Relaxed crystal structures

Dy3Pt7Ge4 (C2/m), relaxed in r2SCAN:
{"group": "C2/m", "cell": {"a": 15.63, "b": 4.062, "c": 9.516, "beta": 124.96}, "sites": [["Dy", "2a", 0, 0, 0], ["Dy", "4i", 0.3298, 0, 0.3345], ["Pt", "2c", 0, 0, 0.5], ["Pt", "4i", 0.1672, 0, 0.4223], ["Pt", "4i", 0.3057, 0, 0.9625], ["Pt", "4i", 0.4895, 0, 0.7301], ["Ge", "4i", 0.1103, 0, 0.8249], ["Ge", "4i", 0.3306, 0, 0.731]]}

CsDyRh4Ge4 (P4/mmm), relaxed in r2SCAN:
{"group": "P4/mmm", "cell": {"a": 4.152, "c": 12.348}, "sites": [["Dy", "1a", 0, 0, 0], ["Cs", "1d", 0.5, 0.5, 0.5], ["Rh", "4i", 0, 0.5, 0.2012], ["Ge", "2h", 0.5, 0.5, 0.1014], ["Ge", "2g", 0, 0, 0.3043]]}

CsDyIr4Ge4 (P4/mmm), relaxed in r2SCAN:
{"group": "P4/mmm", "cell": {"a": 4.163, "c": 12.331}, "sites": [["Dy", "1a", 0, 0, 0], ["Cs", "1d", 0.5, 0.5, 0.5], ["Ir", "4i", 0, 0.5, 0.1995], ["Ge", "2h", 0.5, 0.5, 0.1005], ["Ge", "2g", 0, 0, 0.3081]]}

CsDyRu4Ge2As2 (P4/mmm), relaxed in r2SCAN:
{"group": "P4/mmm", "cell": {"a": 4.21, "c": 11.993}, "sites": [["Dy", "1a", 0, 0, 0], ["Cs", "1d", 0.5, 0.5, 0.5], ["Ru", "4i", 0, 0.5, 0.2037], ["Ge", "2h", 0.5, 0.5, 0.1047], ["As", "2g", 0, 0, 0.3008]]}

CsDy2Ru6Ge4As2 (I4/mmm), relaxed in r2SCAN:
{"group": "I4/mmm", "cell": {"a": 4.228, "c": 33.641}, "sites": [["Cs", "2a", 0, 0, 0], ["Dy", "4e", 0, 0, 0.3234], ["Ru", "8g", 0, 0.5, 0.1052], ["Ru", "4d", 0, 0.5, 0.25], ["Ge", "4e", 0, 0, 0.1399], ["Ge", "4e", 0, 0, 0.2151], ["As", "4e", 0, 0, 0.429]]}
